Relaxed point defects in Bi4O4Se3 (Amm2)

Each is one defect in a periodic cell, named by the atoms that it adds and removes. Nearby atoms may have rearranged, and its site needn't be the most stable one. Unless it was free, the lattice is the bulk crystal's, which may come from another functional.

One interstitial H atom (Bi20HO20Se15, charge +1), loosely relaxed in r2SCAN:
56
Lattice="-8.3791 -1.9613 6.6411 -8.3791 -1.9613 -6.6411 8.3791 -7.8453 0" pbc="T T T"
Bi -4.173 -5.824 -6.43
O -4.189 -7.821 -5.17
O -4.188 -3.898 -5.132
Bi -1.928 -7.865 -4.127
Bi -10.119 -3.905 -4.106
Bi -6.354 -3.888 -4.134
Se 0.007 -9.791 -2.727
Se -8.353 -5.877 -2.72
Se 0.028 -5.872 -2.693
Se -5.386 -5.873 -1.974
Se -5.429 -9.792 -1.948
Se -2.981 -9.816 -1.926
Se -11.311 -5.915 -1.895
Se -2.937 -5.899 -1.931
Se 2.946 -5.899 -1.857
Se -5.405 -1.953 -1.933
Se -2.966 -1.969 -1.93
Bi -8.359 -11.752 -0.01
Bi -8.396 -7.839 0.009
Bi -0.016 -7.828 -0.03
Bi -8.414 -3.929 -0.016
Bi 0.044 -3.92 -0.024
Bi 4.215 -7.634 0.106
Bi -4.195 -7.847 0.185
Bi -4.203 -4.001 0.19
Bi -12.572 -3.906 0.181
O -8.376 -9.796 1.114
O -0.06 -9.798 1.089
O 6.374 -7.853 1.121
O -6.379 -7.819 1.119
O -2.032 -7.815 1.111
O 1.991 -7.849 1.11
O -8.405 -5.88 1.114
O 0.013 -5.878 1.097
O -6.422 -3.965 1.067
O -1.953 -3.96 1.089
O -14.731 -3.892 1.13
O 2.039 -3.919 1.14
O 0.05 -1.946 1.091
O -10.396 -7.848 1.156
O -10.424 -3.924 1.152
O -4.193 -9.783 1.48
O -4.188 -5.852 1.467
O -4.184 -2.335 1.841
Bi -1.925 -5.854 2.423
Bi -6.418 -9.78 2.483
Bi -2.021 -9.837 2.48
Bi -10.35 -5.89 2.524
Bi 1.973 -5.855 2.48
Bi -6.475 -5.817 2.453
Bi -6.641 -1.862 2.531
H -4.218 -2.847 2.673
Se -0.02 -7.829 3.916
Se -8.38 -3.904 3.908
Se -5.399 -3.923 4.726
Se -2.937 -7.895 4.806

One interstitial H atom (Bi20HO20Se15, charge -1), loosely relaxed in r2SCAN:
56
Lattice="-8.3791 -1.9613 6.6411 -8.3791 -1.9613 -6.6411 8.3791 -7.8453 0" pbc="T T T"
Bi -4.172 -6.011 -6.539
O -4.249 -3.816 -5.158
O -4.172 -7.83 -5.067
Bi -6.335 -3.851 -4.231
Bi -1.991 -7.859 -4.093
Bi -10.086 -3.925 -4.147
Se -0.226 -5.781 -2.861
Se 0.105 -9.758 -2.707
Se -8.443 -5.939 -2.676
Se -5.252 -9.786 -2.044
Se -5.564 -5.856 -1.959
Se -3.12 -5.868 -2.037
Se -5.335 -1.945 -1.959
Se -2.814 -9.804 -1.935
Se -11.363 -5.942 -1.88
Se -2.891 -1.944 -1.908
Se 2.418 -6.033 -1.37
Bi 0.231 -7.741 -0.114
Bi -8.541 -7.859 -0.023
Bi 4.194 -7.598 0.029
Bi -8.412 -3.9 -0.047
Bi 0.149 -3.945 -0.043
Bi -4.204 -7.834 0.192
Bi -4.167 -4.007 0.185
Bi -12.599 -3.933 0.168
O -6.419 -4.022 1.037
O 0.045 -1.939 1.028
O -8.369 -9.783 1.131
O -0.012 -9.772 1.066
O -6.387 -7.826 1.094
O -2.067 -7.811 1.113
O -8.443 -5.862 1.075
O 0.009 -5.884 1.113
O -1.936 -4.02 1.071
O -14.728 -3.816 1.11
O -10.418 -3.805 1.098
O 2.035 -7.904 1.171
O 6.433 -7.906 1.246
O -10.474 -7.789 1.158
O 2.018 -3.864 1.191
O -4.182 -9.745 1.478
O -4.197 -5.86 1.451
O -4.12 -2.422 1.892
Bi -6.459 -9.787 2.427
Bi -1.973 -9.79 2.371
Bi -1.89 -5.89 2.381
Bi -6.556 -5.834 2.391
Bi -10.416 -5.904 2.526
Bi 2.018 -5.875 2.547
Bi -6.602 -1.872 2.533
H -4.163 -2.958 2.706
Se 0.205 -7.786 3.826
Se -8.377 -3.901 3.864
Se -5.471 -3.959 4.751
Se -2.43 -7.895 5.298
Bi -0.177 -9.71 6.571

One interstitial H atom (Bi12HO12Se9), relaxed in r2SCAN with the lattice free:
34
Lattice="8.7103 -0.0409 -0.0372 -0.0573 5.7823 6.7245 -0.0564 -0.0126 13.4616" pbc="T T T"
O 6.567 0.025 1.002
O 2.466 0.206 1.131
O 0.315 1.494 2.099
Bi 6.431 1.891 2.298
Bi 2.595 1.933 2.468
H 0.164 0.924 2.88
Se 4.829 0.026 4.013
Se 7.764 3.92 4.611
Se 2.112 4.01 5.219
Bi -0.007 1.976 6.593
Bi 4.204 1.91 6.743
Bi 4.418 5.672 6.701
Bi 0.424 5.753 6.78
O 6.694 1.942 7.638
O 4.536 3.748 7.945
O 4.525 0.092 8.03
O 2.331 1.908 7.994
O 0.152 4.063 8.055
Bi 6.617 0.02 8.946
Bi 6.56 3.889 8.98
Bi 2.05 0.078 9.249
Bi 2.121 3.73 9.341
Se 0.339 1.966 10.647
Se 3.432 1.918 11.268
Se 5.835 1.986 11.325
Se 7.495 5.699 11.544
Se 1.979 5.608 11.872
Bi 0.204 4.038 13.288
Bi 4.37 3.951 13.477
O 6.468 3.892 14.491
O 2.308 3.686 14.642
O 4.463 2.004 14.669
O 0.091 5.689 14.724
Se 5.295 3.895 17.863

One Se vacancy (Bi24O24Se17), relaxed in r2SCAN:
65
Lattice="0 11.7679 0 -8.3791 -5.884 6.6411 8.3791 5.884 6.6411" pbc="T T T"
Bi 0.061 11.768 0.074
O 0.053 5.88 1.14
O 0.1 1.868 1.251
O 0.1 9.909 1.255
Bi -1.935 2.058 2.432
Bi -1.946 5.889 2.415
Bi -1.917 9.712 2.415
Bi 2.061 2.018 2.464
Bi 2.058 9.756 2.459
Bi 2.091 5.908 2.574
Se 0.066 3.756 3.954
Se 0.119 7.984 3.965
Se 4.868 11.76 4.491
Se -5.38 3.904 4.64
Se 3.083 7.864 4.647
Se -2.937 3.913 4.656
Se 3.046 3.918 4.68
Se 5.481 3.92 4.711
Se -5.316 7.876 4.654
Se -2.879 7.887 4.685
Se 5.51 7.862 4.745
Se -2.036 0.072 5.004
Se 1.751 11.756 5.001
Se -6.324 0.007 5.107
Bi -0.131 1.717 6.304
Bi -8.114 1.836 6.508
Bi 0.089 9.904 6.501
Bi -8.15 -1.859 6.568
Bi 0.004 5.872 6.687
Bi -4.127 -1.896 6.8
Bi -4.133 1.884 6.754
Bi -4.168 5.879 6.772
Bi 4.227 9.852 6.834
Bi 4.251 5.889 6.876
Bi 4.205 13.712 6.856
O 2.037 5.898 7.738
O 2.033 9.709 7.743
O -2.107 1.939 7.807
O -6.254 5.892 7.786
O -2.063 5.868 7.758
O 6.418 5.886 7.789
O -0.026 7.756 7.834
O -2.101 9.834 7.846
O 6.353 9.824 7.772
O -0.002 11.762 7.796
O 6.326 13.738 7.809
O -6.238 -1.996 7.86
O -6.239 1.986 7.858
O 2.153 1.999 7.881
O -0.006 4.044 7.88
O -4.144 3.856 7.97
O -4.143 7.928 7.994
O 4.247 3.959 8.129
O 4.221 7.841 8.147
O 4.304 11.761 8.088
O -4.18 0.003 8.179
Bi -2.016 3.848 8.995
Bi 1.941 3.857 9.043
Bi -2.01 7.933 9.038
Bi 1.967 7.928 9.042
Bi -1.955 -0.007 9.141
Bi 1.869 11.883 9.186
Se 0.103 1.981 10.58
Se 0.054 9.736 10.599
Se -1.088 5.864 11.205

One Bi vacancy (Bi23O24Se18), relaxed in r2SCAN:
65
Lattice="0 11.7679 0 -8.3791 -5.884 6.6411 8.3791 5.884 6.6411" pbc="T T T"
Bi 0.004 3.936 0.056
O 0.069 1.989 1.184
O 0.028 5.897 1.222
O 0.012 9.797 1.254
Bi 2.141 5.953 2.284
Bi 1.985 1.855 2.388
Bi -2.093 5.896 2.411
Bi 2.039 9.839 2.393
Bi -2.012 1.949 2.457
Bi -2.023 9.826 2.509
Se 0.042 11.77 3.978
Se -3.563 7.855 4.321
Se 0.888 3.983 4.394
Se 4.652 7.873 4.37
Se 3.311 3.951 4.461
Se -0.915 7.902 4.498
Se -5.428 -0.074 4.663
Se -2.987 0.003 4.688
Se 3.023 11.737 4.748
Se 5.481 11.774 4.672
Se 1.835 7.789 4.762
Se -2.306 3.929 5.036
Se 6.391 15.854 5.111
Bi 0.003 1.955 6.608
Bi -3.946 2.185 6.61
Bi 4.407 5.696 6.552
Bi -0.019 5.875 6.595
Bi 8.301 17.563 6.596
Bi -4.154 5.861 6.731
Bi 0.13 9.862 6.705
Bi 4.133 13.663 6.746
Bi 8.315 13.768 6.679
Bi -4.161 -1.978 6.76
Bi 4.105 9.813 6.873
O 2.06 2.229 7.471
O -6.284 -1.992 7.747
O 2.056 5.833 7.677
O -0.207 0.037 7.752
O -6.399 2.02 7.775
O -2.122 1.975 7.829
O -6.265 5.871 7.796
O -2.114 5.986 7.786
O 6.385 5.988 7.78
O 2.081 9.616 7.783
O -2.076 9.762 7.771
O 6.436 9.766 7.808
O -4.143 -0.049 7.928
O -0.047 3.9 7.856
O -0.029 7.886 7.883
O 4.403 11.75 7.935
O 6.42 13.716 7.905
O -4.195 4.004 7.991
O 4.236 3.973 8.007
O -4.161 7.784 8.002
O 4.264 7.921 8.231
Bi 2.06 3.957 8.894
Bi -2.074 0.015 8.964
Bi 2.085 7.721 9.001
Bi -2.015 7.821 9.043
Bi -1.952 4.037 9.163
Se 1.855 11.413 10.018
Se -0.014 5.876 10.599
Se 1.945 1.651 11.185
Se -1.134 2.005 11.191
Se 2.06 9.702 11.628

One O vacancy (Bi20O19Se15), relaxed in r2SCAN:
54
Lattice="-8.3791 -1.9613 6.6411 -8.3791 -1.9613 -6.6411 8.3791 -7.8453 0" pbc="T T T"
Bi -8.381 -1.961 -6.623
Bi -4.188 -5.887 -6.417
O -4.221 -3.944 -5.153
O -4.162 -7.819 -5.148
Bi -1.956 -7.854 -4.136
Bi -6.417 -3.917 -4.144
Se 0.002 -9.785 -2.652
Se -8.385 -5.856 -2.701
Se 0.004 -5.874 -2.712
Se -5.413 -9.816 -1.965
Se 2.995 -5.88 -1.952
Se -2.965 -9.813 -1.92
Se -11.372 -5.892 -1.942
Se -5.41 -5.86 -1.928
Se -2.964 -5.907 -1.92
Se -2.961 -1.954 -1.947
Se -5.409 -1.949 -1.927
Bi 0 -7.965 0.046
Bi -8.371 -7.826 0.008
Bi -0.009 -3.944 0.009
Bi -8.378 -3.814 0.037
Bi -4.178 -7.835 0.224
Bi 4.189 -7.846 0.234
Bi -12.566 -3.923 0.231
Bi -4.198 -3.939 0.221
O -8.381 -9.798 1.118
O -6.366 -7.852 1.137
O -10.39 -7.845 1.127
O 2.047 -7.815 1.146
O -0.002 -5.911 1.111
O -8.38 -5.847 1.11
O -10.437 -3.955 1.138
O -14.759 -3.917 1.146
O -6.33 -3.934 1.147
O -2.016 -3.916 1.143
O 2.007 -3.921 1.123
O 0 -1.962 1.119
O 6.374 -7.851 1.153
O -2.049 -7.832 1.159
O -4.177 -9.811 1.519
O -4.191 -5.883 1.489
O -4.206 -1.956 1.522
Bi -6.429 -9.785 2.508
Bi -1.983 -9.828 2.521
Bi -10.296 -5.903 2.499
Bi -6.438 -5.868 2.496
Bi -1.936 -5.91 2.501
Bi 1.919 -5.874 2.497
Bi -6.383 -1.952 2.523
Bi -1.944 -1.991 2.513
Se 0.006 -7.816 3.936
Se -8.387 -3.922 3.92
Se -2.945 -7.887 4.661
Se -5.432 -3.878 4.65

One O vacancy (Bi20O19Se15, charge +2), relaxed in r2SCAN:
54
Lattice="-8.3791 -1.9613 6.6411 -8.3791 -1.9613 -6.6411 8.3791 -7.8453 0" pbc="T T T"
Bi -4.163 -5.875 -6.355
O -4.244 -7.825 -5.101
O -4.04 -3.996 -5.124
Bi -1.901 -7.853 -4.108
Bi -6.5 -4.047 -3.99
Se 0.039 -5.997 -2.757
Se -8.346 -5.754 -2.752
Se -8.362 -1.973 -2.741
Se -2.944 -5.909 -1.973
Se 3.018 -5.909 -1.995
Se -5.358 -5.821 -2.032
Se -5.486 -9.773 -1.94
Se -2.901 -1.973 -1.939
Se -5.355 -1.941 -1.909
Se -3.032 -9.868 -1.82
Se -11.383 -5.835 -1.812
Bi 7.899 -7.842 -0.192
Bi -8.328 -7.93 0.021
Bi 0.012 -7.852 0.001
Bi -8.304 -3.917 -0.004
Bi 0.011 -3.85 0.018
Bi 4.071 -7.857 0.241
Bi -12.32 -3.973 0.169
Bi -4.162 -3.883 0.236
Bi -4.165 -7.894 0.254
O -8.38 -9.941 1.034
O -0.007 -1.832 1.037
O -10.34 -7.923 1.145
O -1.998 -7.815 1.143
O -8.345 -5.897 1.081
O -0.028 -5.868 1.09
O -10.355 -3.935 1.116
O -6.334 -3.931 1.14
O -8.369 -1.96 1.112
O -6.35 -7.872 1.166
O 6.215 -7.857 1.169
O 1.989 -7.826 1.164
O -1.998 -3.876 1.157
O 1.993 -3.892 1.151
O -4.107 -9.736 1.549
O -4.161 -5.874 1.501
O -4.227 -1.967 1.528
Bi -1.925 -5.916 2.425
Bi -1.937 -9.802 2.51
Bi -10.292 -5.95 2.479
Bi 1.977 -5.871 2.498
Bi -6.398 -5.835 2.456
Bi -1.959 -1.969 2.53
Bi -6.433 -1.96 2.552
Bi -6.375 -9.643 2.663
Se -0.01 -7.8 3.938
Se -8.325 -3.953 3.931
Se -2.926 -7.855 4.68
Se -5.456 -3.941 4.681

One O vacancy (Bi20O19Se15, charge -2), loosely relaxed in r2SCAN:
54
Lattice="-8.3791 -1.9613 6.6411 -8.3791 -1.9613 -6.6411 8.3791 -7.8453 0" pbc="T T T"
Bi -4.139 -5.899 -6.396
O -4.224 -7.864 -5.164
O -4.054 -4.242 -4.973
Bi -6.402 -3.768 -4.332
Bi -1.85 -7.92 -4.242
Se -8.166 -1.988 -2.998
Se -8.365 -5.894 -2.743
Se -0.039 -6.009 -2.644
Se -5.281 -1.995 -2.133
Se -5.449 -5.909 -1.966
Se 2.837 -5.896 -1.991
Se -2.867 -1.982 -1.974
Se -2.998 -5.933 -1.885
Se -11.266 -5.872 -1.827
Se -2.416 -9.866 -1.35
Se -5.923 -10.012 -1.284
Bi -16.292 -3.857 -0.121
Bi -0.079 -3.919 -0.077
Bi -8.244 -7.88 -0.05
Bi -0.141 -7.859 0.009
Bi -8.544 -3.879 -0.026
Bi -12.444 -3.692 0.11
Bi -4.148 -7.94 0.166
Bi -4.222 -3.951 0.2
Bi 4.182 -7.848 0.254
O -8.368 -5.883 1.03
O 1.96 -4.01 1.001
O -8.394 -9.814 1.094
O -10.319 -7.944 1.087
O 1.984 -7.843 1.113
O -0.048 -5.867 1.081
O -2.083 -3.872 1.097
O -6.396 -3.85 1.141
O -8.356 -1.965 1.145
O -0.1 -2.043 1.068
O 6.209 -7.866 1.213
O -6.38 -7.776 1.219
O -2.07 -7.758 1.174
O -10.341 -4.003 1.273
O -4.303 -5.787 1.513
O -4.247 -1.957 1.463
O -4.133 -9.748 1.638
Bi -6.419 -5.798 2.437
Bi 1.868 -5.784 2.401
Bi -1.896 -1.965 2.399
Bi -6.458 -1.938 2.433
Bi -10.348 -5.998 2.463
Bi -1.963 -9.797 2.613
Bi -6.385 -9.674 2.602
Bi -1.983 -5.877 2.584
Se -0.204 -7.75 3.792
Se -8.262 -3.81 4.068
Se -3.109 -7.858 4.606
Se -5.348 -3.883 4.748

One O vacancy (Bi20O19Se15, charge -1, atomic moments summing to 0.6 μB), loosely relaxed in r2SCAN:
54
Lattice="-8.3791 -1.9613 6.6411 -8.3791 -1.9613 -6.6411 8.3791 -7.8453 0" pbc="T T T"
Bi -4.127 -5.905 -6.394
O -4.244 -7.889 -5.175
O -4.095 -4.276 -4.931
Bi -1.845 -7.892 -4.227
Bi -6.365 -4.027 -4.109
Se -8.181 -1.944 -3.021
Se -8.335 -5.786 -2.784
Se -0.075 -6.016 -2.682
Se -5.291 -1.982 -2.106
Se -5.43 -5.856 -1.988
Se 2.821 -5.891 -1.982
Se -2.869 -1.98 -1.964
Se -3.003 -5.94 -1.902
Se -11.257 -5.862 -1.833
Se -2.444 -9.923 -1.364
Se -5.993 -10.015 -1.215
Bi -0.041 -3.916 -0.058
Bi -8.234 -7.863 -0.047
Bi -0.119 -7.872 0.002
Bi -8.552 -3.871 -0.012
Bi -12.471 -3.708 0.096
Bi -4.128 -7.993 0.153
Bi 4.198 -7.86 0.221
Bi -4.198 -3.911 0.214
O -8.371 -5.866 1.048
O -0.029 -2.005 1.033
O -8.414 -9.761 1.087
O -10.34 -7.927 1.086
O 1.988 -7.841 1.106
O 6.322 -7.84 1.087
O -0.02 -5.891 1.082
O 1.977 -4.022 1.069
O -2.04 -3.857 1.092
O -6.362 -7.753 1.206
O -2.064 -7.767 1.159
O -6.373 -3.842 1.157
O -8.352 -1.957 1.16
O -10.356 -3.997 1.278
O -4.267 -5.777 1.526
O -4.228 -1.927 1.47
O -4.122 -9.749 1.631
Bi 1.893 -5.873 2.379
Bi -6.389 -5.796 2.435
Bi -1.827 -1.946 2.396
Bi -10.349 -5.993 2.459
Bi -2.023 -5.894 2.545
Bi -6.439 -1.955 2.453
Bi -1.977 -9.81 2.6
Bi -6.404 -9.649 2.59
Se -0.235 -7.746 3.838
Se -8.256 -3.796 4.082
Se -3.136 -7.845 4.571
Se -5.332 -3.882 4.73
Bi 0.136 -9.733 6.455

One O vacancy (Bi20O19Se15, charge +1, atomic moments summing to 0.6 μB), loosely relaxed in r2SCAN:
54
Lattice="-8.3791 -1.9613 6.6411 -8.3791 -1.9613 -6.6411 8.3791 -7.8453 0" pbc="T T T"
Bi -4.161 -5.883 -6.391
O -4.197 -7.866 -5.135
O -4.092 -4.006 -5.116
Bi -1.91 -7.874 -4.159
Bi -6.452 -3.993 -4.07
Se -8.387 -1.987 -2.776
Se 0.032 -5.987 -2.728
Se -8.345 -5.796 -2.745
Se -2.93 -5.916 -1.953
Se 2.972 -5.911 -2.006
Se -5.36 -5.827 -2.031
Se -2.989 -2.001 -1.955
Se -5.484 -9.787 -1.91
Se -5.438 -1.985 -1.929
Se -3.023 -9.868 -1.805
Se -11.351 -5.852 -1.83
Bi -8.354 -7.856 0.008
Bi -0.003 -7.858 0.02
Bi -8.35 -3.924 0.009
Bi 0.007 -3.935 0
Bi -4.165 -7.876 0.25
Bi 4.175 -7.865 0.213
Bi -12.409 -3.939 0.195
Bi -4.173 -3.912 0.226
O -8.385 -9.794 1.1
O -10.365 -7.883 1.141
O 2.006 -7.851 1.14
O 6.371 -7.87 1.075
O -8.369 -5.873 1.116
O -0.01 -5.903 1.129
O -10.394 -3.942 1.149
O -6.357 -3.928 1.139
O -2.021 -3.939 1.142
O 2.014 -3.946 1.133
O -8.381 -1.972 1.134
O -0.034 -1.999 1.089
O -6.357 -7.826 1.158
O -2.012 -7.827 1.162
O -4.131 -9.756 1.526
O -4.185 -5.871 1.526
O -4.203 -1.961 1.488
Bi -1.954 -9.813 2.55
Bi -10.339 -5.94 2.511
Bi -6.396 -5.851 2.485
Bi -1.95 -5.91 2.492
Bi 1.983 -5.886 2.479
Bi -1.914 -1.978 2.483
Bi -6.423 -1.947 2.519
Bi -6.426 -9.699 2.581
Se -0.019 -7.85 3.987
Se -8.365 -3.915 4.005
Se -2.977 -7.862 4.667
Se -5.428 -3.948 4.697
Bi -0.069 -9.819 6.575

Pb in place of one Bi atom (Bi19O20PbSe15, charge -1), relaxed in r2SCAN:
55
Lattice="-8.3791 -1.9613 6.6411 -8.3791 -1.9613 -6.6411 8.3791 -7.8453 0" pbc="T T T"
Bi -4.194 -5.888 -6.409
O -4.198 -7.831 -5.136
O -4.181 -3.933 -5.139
Bi -1.948 -7.894 -4.156
Bi -6.448 -3.878 -4.153
Se 0.011 -9.793 -2.692
Se -8.387 -5.892 -2.675
Se 0.022 -5.859 -2.681
Se -5.407 -9.799 -1.954
Se -2.962 -9.805 -1.898
Se -11.355 -5.91 -1.935
Se -5.405 -5.884 -1.919
Se -2.953 -5.892 -1.907
Se 2.993 -5.865 -1.945
Se -5.399 -1.958 -1.91
Se -2.954 -1.983 -1.934
Bi -8.383 -7.877 0.023
Bi -0.001 -7.823 0.008
Bi -8.385 -3.941 0.008
Bi -0.006 -3.892 0.022
Bi -4.193 -7.841 0.229
Bi 4.19 -7.844 0.247
Bi -4.199 -3.93 0.229
Bi -12.577 -3.922 0.251
O -0.006 -9.801 1.086
O -10.405 -7.861 1.135
O -6.361 -7.858 1.127
O -2.012 -7.836 1.128
O 2.006 -7.835 1.134
O -8.385 -5.907 1.11
O 0 -5.851 1.111
O -10.396 -3.94 1.146
O -6.378 -3.934 1.122
O -2.028 -3.915 1.139
O 2.015 -3.906 1.128
O -8.384 -9.769 1.176
O 6.263 -7.855 1.218
O -14.654 -3.92 1.215
O -0.005 -1.996 1.176
O -4.156 -9.793 1.5
O -4.19 -5.884 1.508
O -4.215 -1.973 1.501
Bi -6.466 -9.81 2.499
Bi -1.959 -9.824 2.488
Bi -10.333 -5.922 2.513
Bi -6.438 -5.883 2.519
Bi -1.951 -5.895 2.515
Bi 1.939 -5.853 2.518
Bi -1.935 -1.96 2.494
Bi -6.437 -1.946 2.494
Se -8.378 -3.959 3.845
Se 0.015 -7.791 3.852
Se -2.939 -7.858 4.704
Se -5.421 -3.912 4.688
Pb -8.386 -1.962 6.495

Pb in place of one Bi atom (Bi19O20PbSe15, charge +1), loosely relaxed in r2SCAN:
55
Lattice="-8.3791 -1.9613 6.6411 -8.3791 -1.9613 -6.6411 8.3791 -7.8453 0" pbc="T T T"
Bi -4.139 -5.902 -6.337
O -4.18 -7.861 -5.065
O -4.046 -3.99 -5.113
Bi -1.979 -7.947 -4.07
Bi -6.587 -4.086 -4.037
Se 0.043 -5.899 -2.666
Se -8.357 -5.824 -2.706
Se -8.342 -1.982 -2.661
Se -5.427 -9.782 -1.982
Se -2.952 -5.931 -1.988
Se -5.375 -5.84 -2.028
Se -5.357 -1.965 -1.98
Se -2.92 -2.01 -1.974
Se 3.024 -5.803 -1.887
Se -2.996 -9.879 -1.805
Se -11.408 -5.839 -1.761
Bi -8.288 -7.85 -0.003
Bi 0.03 -7.852 -0.011
Bi -8.312 -3.905 -0.013
Bi 0.016 -3.931 0.021
Bi -12.337 -4.037 0.217
Bi -4.157 -3.938 0.224
Bi -4.181 -7.899 0.251
Bi 4.157 -7.866 0.254
O -7.201 -10.733 0.898
O -8.394 -9.847 1.069
O -2.004 -7.827 1.13
O 2.03 -7.839 1.137
O -8.343 -5.905 1.08
O -0.024 -5.884 1.116
O -10.362 -3.917 1.115
O -6.327 -3.938 1.119
O -2.032 -3.94 1.143
O -8.357 -1.957 1.098
O -0.051 -2 1.136
O -10.274 -7.988 1.155
O -6.345 -7.855 1.172
O 2.019 -3.925 1.153
O 6.18 -7.894 1.301
O -4.158 -5.895 1.489
O -4.218 -2.013 1.491
O -4.144 -9.712 1.615
Bi -1.928 -5.949 2.442
Bi -1.911 -9.807 2.512
Bi -10.263 -6.007 2.524
Bi -6.403 -5.851 2.482
Bi 1.987 -5.927 2.532
Bi -6.395 -1.966 2.517
Bi -1.937 -1.981 2.487
Bi -6.235 -9.647 2.718
Se -8.323 -3.984 3.813
Se 0.018 -7.804 3.863
Se -2.919 -7.845 4.715
Se -5.478 -3.926 4.707
Pb -8.814 -2.118 6.251

Pb in place of one Bi atom (Bi19O20PbSe15, atomic moments summing to 0.7 μB), loosely relaxed in r2SCAN:
55
Lattice="-8.3791 -1.9613 6.6411 -8.3791 -1.9613 -6.6411 8.3791 -7.8453 0" pbc="T T T"
Bi -4.151 -5.849 -6.398
O -4.083 -7.741 -5.102
O -4.15 -3.885 -5.111
Bi -1.942 -7.817 -4.166
Bi 1.953 -7.855 -4.064
Bi -6.373 -3.871 -4.14
Se 0.023 -9.797 -2.719
Se -8.307 -5.909 -2.735
Se 0.035 -5.843 -2.699
Se -5.368 -5.958 -2.02
Se -2.928 -5.881 -1.965
Se -5.383 -1.963 -1.971
Se -2.951 -1.949 -1.965
Se -2.943 -9.793 -1.924
Se -11.239 -5.87 -1.902
Se 2.954 -5.888 -1.877
Se -5.394 -9.708 -1.819
Bi -0.564 -7.641 -0.333
Bi -8.333 -11.749 0.001
Bi -8.35 -7.848 0.01
Bi -8.297 -3.971 -0.048
Bi 0.043 -3.909 -0.005
Bi -4.165 -3.922 0.236
Bi -4.277 -7.842 0.296
Bi 4.236 -7.838 0.284
Bi -12.511 -3.873 0.253
O 0.99 -8.785 0.748
O -0.127 -9.793 0.969
O -0.03 -5.945 1.003
O -8.346 -9.795 1.118
O -10.331 -7.822 1.138
O 6.354 -7.834 1.123
O -8.351 -5.864 1.128
O -6.349 -3.975 1.084
O -14.705 -3.913 1.143
O -1.957 -3.924 1.123
O 2.049 -3.942 1.149
O 0.035 -1.936 1.106
O -6.353 -7.808 1.211
O -10.313 -3.871 1.156
O -2.149 -7.819 1.269
O -4.041 -2.033 1.475
O -4.187 -9.797 1.574
O -4.2 -5.805 1.559
Bi 1.993 -5.853 2.492
Bi -10.268 -5.829 2.5
Bi -6.388 -5.796 2.51
Bi -1.913 -1.996 2.455
Bi -1.973 -9.777 2.609
Bi -1.903 -5.884 2.563
Pb -6.263 -1.967 2.709
Se -0.018 -7.783 3.978
Se -8.355 -3.92 3.998
Se -2.978 -7.873 4.749
Se -5.31 -3.916 4.763

Al in place of one Bi atom (AlBi19O20Se15, charge -2), loosely relaxed in r2SCAN:
55
Lattice="-8.3791 -1.9613 6.6411 -8.3791 -1.9613 -6.6411 8.3791 -7.8453 0" pbc="T T T"
O -1.864 -9.861 -5.413
Al -8.378 -1.967 -5.441
O -6.543 -1.943 -5.339
O -4.107 -8.055 -5.056
O -4.2 -3.924 -5.071
Bi -2.076 -7.859 -4.116
Bi -6.319 -3.963 -4.064
Se -8.172 -5.985 -2.836
Se -8.434 -1.999 -2.733
Se 0.112 -5.726 -2.596
Se -5.264 -5.929 -2.064
Se -3.054 -1.939 -2.086
Se -2.829 -5.845 -1.951
Se -5.47 -1.97 -1.985
Se -5.494 -9.86 -1.941
Se -3.054 -9.821 -1.884
Se 3.088 -5.867 -1.904
Se -10.897 -5.669 -1.425
Bi -8.722 -4.055 -0.19
Bi 0.315 -3.667 -0.177
Bi 0 -7.799 -0.108
Bi -8.459 -7.972 0.013
Bi -12.564 -7.689 0.05
Bi -12.66 -4.103 0.073
Bi -4.204 -7.851 0.207
Bi 4.259 -7.844 0.215
Bi -4.192 -3.943 0.226
O -0.048 -9.804 0.982
O 2.029 -7.943 0.97
O -2.016 -7.724 1.007
O -8.37 -5.888 1.021
O 0.043 -5.853 1.006
O -8.403 -9.957 1.109
O -6.464 -7.832 1.119
O 2.12 -3.973 1.127
O -10.522 -3.858 1.116
O -6.298 -3.922 1.115
O -0.02 -1.832 1.131
O -2.092 -3.905 1.165
O -10.293 -7.907 1.257
O -4.235 -5.884 1.449
O -4.123 -1.956 1.47
O -4.272 -9.619 1.585
Bi -6.591 -1.948 2.333
Bi -1.809 -5.899 2.363
Bi -6.494 -5.806 2.385
Bi -1.993 -2.076 2.443
Bi -1.975 -9.835 2.477
Bi -6.336 -9.736 2.491
Bi -10.326 -5.882 2.528
Bi 1.943 -5.897 2.471
Se -8.54 -3.851 3.723
Se 0.018 -7.832 3.764
Se -2.84 -7.814 4.716
Se -5.857 -4.195 5.165

Al in place of one Bi atom (AlBi19O20Se15), loosely relaxed in r2SCAN:
55
Lattice="-8.3791 -1.9613 6.6411 -8.3791 -1.9613 -6.6411 8.3791 -7.8453 0" pbc="T T T"
Bi -4.186 -5.885 -6.45
Al -8.378 -1.964 -5.463
O -1.88 -9.816 -5.405
O -6.5 -1.963 -5.409
O -4.144 -7.851 -5.158
O -4.228 -3.918 -5.157
Bi -2.025 -7.811 -4.124
Bi -6.357 -3.976 -4.121
Se 0.004 -9.799 -2.768
Se -8.381 -5.948 -2.683
Se 0.009 -5.797 -2.672
Se -5.45 -9.808 -1.965
Se -2.923 -1.969 -1.966
Se -3.013 -9.812 -1.925
Se -11.377 -5.913 -1.917
Se -5.418 -5.907 -1.923
Se -2.959 -5.874 -1.925
Se 3.011 -5.862 -1.932
Se -5.36 -1.95 -1.938
Bi -8.377 -7.974 0.014
Bi 0.007 -7.805 -0.047
Bi -8.388 -3.964 -0.047
Bi -0.001 -3.803 0.008
Bi 4.268 -7.85 0.216
Bi -4.185 -7.834 0.193
Bi -12.651 -3.928 0.215
Bi -4.193 -3.942 0.19
O -0.001 -9.804 1.027
O -8.382 -5.926 1.044
O 0.003 -5.835 1.046
O -8.38 -9.945 1.149
O -10.384 -7.879 1.129
O -6.391 -7.878 1.125
O -2.016 -7.833 1.072
O 2.045 -7.826 1.056
O -10.428 -3.943 1.064
O -6.369 -3.933 1.071
O -1.996 -3.891 1.121
O 2.009 -3.89 1.116
O 0 -1.827 1.16
O -4.225 -9.817 1.485
O -4.198 -5.881 1.456
O -4.155 -1.953 1.485
Bi -1.92 -9.844 2.459
Bi -6.352 -9.736 2.52
Bi -10.287 -5.865 2.473
Bi -1.922 -5.943 2.48
Bi 1.91 -5.916 2.472
Bi -6.449 -5.838 2.472
Bi -2.02 -2.04 2.517
Bi -6.461 -1.941 2.451
Se 0.003 -7.84 3.796
Se -8.378 -3.902 3.802
Se -2.926 -7.858 4.687
Se -5.443 -3.911 4.675
